Relaxed point defects in BeHgTe2 (P-42c)

Each is one defect in a periodic cell, named by the atoms that it adds and removes. Nearby atoms may have rearranged, and its site needn't be the most stable one. Unless it was free, the lattice is the bulk crystal's, which may come from another functional.

One interstitial H atom (Be16HHg16Te32, charge +1), loosely relaxed in r2SCAN+rVV10:
65
Lattice="-12.2559 0 0 0 -12.2559 0 -6.1279 -6.1279 11.8841" pbc="T T T"
Be -0.103 -0.081 0.016
Be -6.103 -12.269 0.054
Be -12.27 -6.124 0.075
Be -6.11 -6.092 0.064
H -10.549 -9.73 0.417
Te -4.9 -10.657 1.481
Te -1.273 -7.714 1.497
Te -11.029 -4.519 1.475
Te -4.868 -4.512 1.483
Te -7.361 -1.624 1.452
Te -1.303 -1.615 1.505
Te -11.15 -10.79 1.599
Te -7.34 -7.638 1.575
Hg -3.1 -12.247 2.931
Hg -3.063 -6.089 2.934
Hg -9.049 -12.317 2.997
Be -6.118 -9.218 3.027
Hg -9.253 -6.074 2.958
Be -12.273 -3.075 3.01
Be -6.137 -3.086 3.014
Be -12.353 -9.17 3.067
Te -11.04 -13.75 4.433
Te -4.933 -13.786 4.468
Te -13.55 -10.724 4.515
Te -7.376 -10.687 4.528
Te -11.062 -7.659 4.475
Te -4.907 -7.647 4.459
Te -13.507 -4.579 4.501
Te -7.391 -4.59 4.489
Hg -9.263 -9.186 5.915
Hg -3.129 -9.172 5.915
Hg -3.115 -3.062 5.878
Hg -9.234 -3.045 5.867
Be -12.278 -12.253 5.994
Be -6.149 -12.27 6
Be -12.287 -6.127 5.995
Be -6.159 -6.14 5.98
Te -13.879 -13.507 7.418
Te -7.753 -13.51 7.429
Te -10.689 -11.025 7.445
Te -4.562 -11.018 7.437
Te -13.878 -7.379 7.434
Te -7.749 -7.377 7.422
Te -10.67 -4.887 7.41
Te -4.564 -4.896 7.417
Hg -6.196 -15.373 8.818
Hg -12.255 -15.324 8.798
Hg -6.185 -9.213 8.84
Be -15.328 -12.246 8.949
Hg -12.301 -9.211 8.852
Be -15.368 -6.145 8.943
Be -9.201 -6.13 8.948
Be -9.204 -12.27 8.967
Te -13.777 -17.208 10.393
Te -7.704 -17.142 10.436
Te -16.906 -13.496 10.378
Te -10.762 -13.49 10.408
Te -13.806 -11.021 10.437
Te -7.669 -11.036 10.429
Te -16.906 -7.367 10.4
Te -10.746 -7.369 10.383
Hg -14.859 -14.968 11.457
Hg -9.224 -15.286 11.827
Hg -15.353 -9.173 11.795
Hg -9.211 -9.183 11.783

One interstitial H atom (Be16HHg16Te32, charge -1), loosely relaxed in r2SCAN+rVV10:
65
Lattice="-12.2559 0 0 0 -12.2559 0 -6.1279 -6.1279 11.8841" pbc="T T T"
Be -12.25 -6.128 0.044
Be -12.245 -12.259 0.054
Be -6.114 -6.114 0.051
Be -6.907 -11.622 0.763
Te -4.84 -4.506 1.439
H -7.752 -10.846 1.471
Te -10.993 -10.666 1.467
Te -7.349 -7.73 1.458
Te -1.23 -7.73 1.475
Te -11.001 -4.532 1.469
Te -1.241 -1.625 1.457
Te -4.824 -10.591 1.556
Te -7.403 -1.668 1.555
Hg -3.037 -12.269 2.882
Hg -9.163 -6.14 2.862
Hg -3.057 -6.112 2.868
Hg -9.175 -12.25 2.969
Be -12.242 -9.224 2.991
Be -6.1 -9.175 3.048
Be -12.264 -3.089 3.003
Be -6.1 -3.107 3.021
Te -11.01 -7.671 4.44
Te -11.071 -13.808 4.477
Te -4.882 -13.795 4.461
Te -13.483 -10.738 4.478
Te -7.331 -10.727 4.537
Te -4.873 -7.621 4.47
Te -13.496 -4.621 4.471
Te -7.352 -4.623 4.474
Hg -9.209 -3.074 5.832
Hg -9.226 -9.226 5.877
Hg -3.076 -9.205 5.857
Hg -3.072 -3.084 5.87
Be -12.275 -12.282 5.992
Be -6.109 -12.274 6.009
Be -12.254 -6.156 5.974
Be -6.109 -6.134 5.985
Te -13.857 -13.529 7.43
Te -7.718 -13.537 7.41
Te -10.669 -11.051 7.422
Te -4.507 -11.025 7.434
Te -13.842 -7.413 7.404
Te -7.69 -7.41 7.382
Te -10.627 -4.92 7.393
Te -4.53 -4.888 7.433
Hg -12.204 -15.34 8.81
Hg -6.125 -15.332 8.874
Be -9.164 -12.281 8.938
Hg -6.123 -9.213 8.851
Hg -12.125 -9.133 8.882
Be -9.152 -6.218 8.917
Be -15.297 -6.148 8.927
Be -15.282 -12.255 8.966
Te -13.758 -17.156 10.345
Te -7.648 -17.18 10.402
Te -16.86 -13.461 10.401
Te -10.711 -13.497 10.398
Te -13.737 -10.995 10.393
Te -7.647 -11.036 10.413
Te -16.841 -7.368 10.4
Te -10.722 -7.275 10.386
Hg -15.306 -15.333 11.717
Hg -9.203 -9.118 11.67
Hg -9.168 -15.329 11.788
Hg -15.297 -9.19 11.796

One interstitial H atom (Be16HHg16Te32, atomic moments summing to 0.6 μB), loosely relaxed in r2SCAN+rVV10:
65
Lattice="-12.2559 0 0 0 -12.2559 0 -6.1279 -6.1279 11.8841" pbc="T T T"
Be -6.111 -12.263 0.02
Be -12.27 -6.107 0.036
Be -6.109 -6.076 0.038
Be -0.108 -0.068 0.014
H -10.183 -9.894 0.634
Te -4.906 -10.644 1.462
Te -1.26 -7.703 1.482
Te -7.303 -7.617 1.53
Te -11.036 -4.509 1.47
Te -4.888 -4.511 1.479
Te -7.373 -1.59 1.46
Te -1.304 -1.618 1.499
Te -11.253 -10.877 1.663
Hg -3.109 -12.238 2.913
Hg -9.237 -6.098 2.909
Hg -3.087 -6.113 2.927
Hg -9.14 -12.298 2.974
Be -12.354 -9.181 3.049
Be -6.123 -9.189 3.012
Be -12.28 -3.074 3.019
Be -6.152 -3.076 2.999
Te -11.046 -13.802 4.484
Te -4.94 -13.783 4.458
Te -13.56 -10.719 4.511
Te -7.388 -10.692 4.486
Te -11.061 -7.658 4.453
Te -4.91 -7.658 4.477
Te -13.524 -4.588 4.491
Te -7.391 -4.592 4.472
Hg -9.258 -9.193 5.891
Hg -3.114 -9.186 5.928
Hg -9.218 -3.079 5.894
Hg -3.124 -3.064 5.88
Be -12.284 -12.259 5.981
Be -6.166 -12.257 5.982
Be -12.288 -6.128 5.986
Be -6.161 -6.131 5.974
Te -13.895 -13.49 7.41
Te -7.75 -13.508 7.418
Te -10.699 -11.016 7.432
Te -4.591 -11.012 7.424
Te -13.876 -7.374 7.423
Te -7.758 -7.373 7.41
Te -10.689 -4.891 7.42
Te -4.572 -4.888 7.427
Hg -12.27 -15.292 8.808
Hg -6.176 -9.189 8.845
Hg -6.148 -15.318 8.864
Be -9.195 -12.256 8.943
Be -15.35 -12.231 8.941
Hg -12.292 -9.19 8.868
Be -15.341 -6.132 8.936
Be -9.208 -6.128 8.946
Te -13.743 -17.2 10.351
Te -7.697 -17.133 10.415
Te -10.745 -13.474 10.394
Te -16.89 -13.446 10.38
Te -13.813 -11.006 10.422
Te -7.676 -11.016 10.408
Te -10.723 -7.375 10.399
Te -16.895 -7.349 10.397
Hg -15.017 -15.109 11.627
Hg -9.21 -15.283 11.821
Hg -15.347 -9.159 11.806
Hg -9.206 -9.2 11.825
